Relaxed surfaces of Sr3Zn2P2Li3 (R3m)

Miller indices refer to the conventional cell with roughly a = 4.4 Å, c = 41.4 Å. A slab's termination, or an adsorbate's site, needn't be the most stable one. Unless it was free, the lattice is the bulk crystal's, which may come from another functional.

A (0001) slab (3 Li, 2 P, 3 Sr and 2 Zn atoms), relaxed in RPBE with the first 6 atoms held:
10
Lattice="4.464 0 0 -2.232 3.8659 0 0 0 27.0423" pbc="T T F"
Sr 0 0 6.394
Zn 2.232 1.289 8.474
Zn 0 2.577 8.474
Sr 0 0 10.835
Li 0 2.577 12.918
P 2.232 1.289 13.009
Sr 0 0 15.014
P 0 2.577 17.15
Li 2.232 1.289 17.299
Li 0 0 18.161

A (0001) slab with N added as an adsorbate (9 Li, 1 N, 6 P, 9 Sr and 6 Zn atoms), relaxed in RPBE with the first 21 atoms held:
31
Lattice="0 7.7319 0 -6.696 3.8659 0 0 0 27.0423" pbc="T T F"
Li 0 0 6.445
Li -2.232 3.866 6.445
Li -4.464 7.732 6.445
Li -2.232 1.289 7.308
Li -4.464 5.155 7.308
Li 0 5.155 7.308
P -4.464 2.577 7.447
P 0 2.577 7.447
P -2.232 6.443 7.447
Sr 0 0 9.583
Sr -2.232 3.866 9.583
Sr -4.464 7.732 9.583
P -2.232 1.289 11.533
P -4.464 5.155 11.533
P 0 5.155 11.533
Li -4.464 2.577 11.624
Li 0 2.577 11.624
Li -2.232 6.443 11.624
Sr 0 0 13.707
Sr -2.232 3.866 13.707
Sr -4.464 7.732 13.707
Zn -2.234 1.382 15.979
Zn -4.546 5.11 15.979
Zn -2.231 6.443 16.048
Zn -6.613 8.972 15.978
Zn -4.465 2.579 16.172
Zn -0.002 2.577 16.172
N -2.233 6.444 18.062
Sr -2.232 4.054 18.256
Sr -4.301 7.638 18.256
Sr -0.163 7.638 18.256
